Relaxed crystal structures

Zn2GeSiP4 (I-4), relaxed in r2SCAN+rVV10:
{"group": "I-4", "cell": {"a": 5.397, "c": 10.566}, "sites": [["Zn", "2a", 0, 0, 0], ["Zn", "2c", 0, 0.5, 0.25], ["Ge", "2b", 0, 0, 0.5], ["Si", "2d", 0, 0.5, 0.75], ["P", "8g", 0.24, 0.2562, 0.6276]]}

Ag2ZnSiS4 (I-4), relaxed in r2SCAN+rVV10:
{"group": "I-4", "cell": {"a": 5.686, "c": 10.131}, "sites": [["Ag", "2a", 0, 0, 0], ["Ag", "2c", 0, 0.5, 0.25], ["Si", "2b", 0, 0, 0.5], ["Zn", "2d", 0, 0.5, 0.75], ["S", "8g", 0.2031, 0.2333, 0.6192]]}

AgCuZnSiS4 (I-4), relaxed in r2SCAN+rVV10:
{"group": "I-4", "cell": {"a": 5.268, "c": 10.983}, "sites": [["Zn", "2a", 0, 0, 0], ["Ag", "2c", 0, 0.5, 0.25], ["Si", "2b", 0, 0, 0.5], ["Cu", "2d", 0, 0.5, 0.75], ["S", "8g", 0.2153, 0.25, 0.6146]]}

Ag2ZnSiSe4 (I-4), relaxed in r2SCAN+rVV10:
{"group": "I-4", "cell": {"a": 5.955, "c": 10.707}, "sites": [["Ag", "2a", 0, 0, 0], ["Ag", "2c", 0, 0.5, 0.25], ["Si", "2b", 0, 0, 0.5], ["Zn", "2d", 0, 0.5, 0.75], ["Se", "8g", 0.2107, 0.2361, 0.6208]]}

Ag2ZnSnS4 (I-4), relaxed in r2SCAN+rVV10:
{"group": "I-4", "cell": {"a": 5.793, "c": 10.783}, "sites": [["Ag", "2a", 0, 0, 0], ["Ag", "2c", 0, 0.5, 0.25], ["Sn", "2b", 0, 0, 0.5], ["Zn", "2d", 0, 0.5, 0.75], ["S", "8g", 0.225, 0.2558, 0.6289]]}

Ag2ZnSnS4 (I-4), relaxed in r2SCAN:
{"group": "I-4", "cell": {"a": 5.818, "c": 10.862}, "sites": [["Ag", "2a", 0, 0, 0], ["Ag", "2c", 0, 0.5, 0.25], ["Sn", "2b", 0, 0, 0.5], ["Zn", "2d", 0, 0.5, 0.75], ["S", "8g", 0.2238, 0.2552, 0.6287]]}

AgZnAuSiS4 (I-4), relaxed in r2SCAN+rVV10:
{"group": "I-4", "cell": {"a": 5.652, "c": 10.153}, "sites": [["Ag", "2a", 0, 0, 0], ["Au", "2c", 0, 0.5, 0.25], ["Si", "2b", 0, 0, 0.5], ["Zn", "2d", 0, 0.5, 0.75], ["S", "8g", 0.2061, 0.2319, 0.62]]}

TlAgZnSiS4 (I-4), relaxed in r2SCAN+rVV10:
{"group": "I-4", "cell": {"a": 6.473, "c": 8.276}, "sites": [["Tl", "2a", 0, 0, 0], ["Ag", "2c", 0, 0.5, 0.25], ["Si", "2b", 0, 0, 0.5], ["Zn", "2d", 0, 0.5, 0.75], ["S", "8g", 0.1752, 0.2087, 0.6433]]}

Tl2ZnSiS4 (I-4), relaxed in r2SCAN+rVV10:
{"group": "I-4", "cell": {"a": 6.927, "c": 7.982}, "sites": [["Tl", "2a", 0, 0, 0], ["Tl", "2c", 0, 0.5, 0.25], ["Si", "2b", 0, 0, 0.5], ["Zn", "2d", 0, 0.5, 0.75], ["S", "8g", 0.1426, 0.2265, 0.6327]]}

BaAgZnAlTe4 (I-4), relaxed in r2SCAN+rVV10:
{"group": "I-4", "cell": {"a": 7.494, "c": 8.958}, "sites": [["Ba", "2a", 0, 0, 0], ["Ag", "2c", 0, 0.5, 0.25], ["Al", "2b", 0, 0, 0.5], ["Zn", "2d", 0, 0.5, 0.75], ["Te", "8g", 0.1932, 0.213, 0.6619]]}

TlAgZnGeS4 (I-4), relaxed in r2SCAN+rVV10:
{"group": "I-4", "cell": {"a": 6.544, "c": 8.322}, "sites": [["Tl", "2a", 0, 0, 0], ["Ag", "2c", 0, 0.5, 0.25], ["Ge", "2b", 0, 0, 0.5], ["Zn", "2d", 0, 0.5, 0.75], ["S", "8g", 0.1813, 0.2143, 0.6484]]}

Ag2ZnSiSe4 (Pc), relaxed in r2SCAN+rVV10:
{"group": "Pn", "cell": {"a": 6.72, "b": 6.862, "c": 8.254, "beta": 90.46}, "sites": [["Si", "2a", 0, 0.1823, 0], ["Ag", "2a", 0.0006, 0.1487, 0.506], ["Zn", "2a", 0.0032, 0.6866, 0.2451], ["Ag", "2a", 0.0206, 0.6769, 0.7534], ["Se", "2a", 0.3393, 0.2004, 0.9895], ["Se", "2a", 0.3923, 0.1335, 0.508], ["Se", "2a", 0.3679, 0.68, 0.2722], ["Se", "2a", 0.4045, 0.6598, 0.7308]]}

Ag2ZnSiSe4 (I222), relaxed in r2SCAN+rVV10:
{"group": "I222", "cell": {"a": 8.596, "b": 6.886, "c": 6.152}, "sites": [["Si", "2a", 0, 0, 0], ["Zn", "2c", 0, 0, 0.5], ["Ag", "4j", 0, 0.5, 0.2447], ["Se", "8k", 0.152, 0.1835, 0.2288]]}
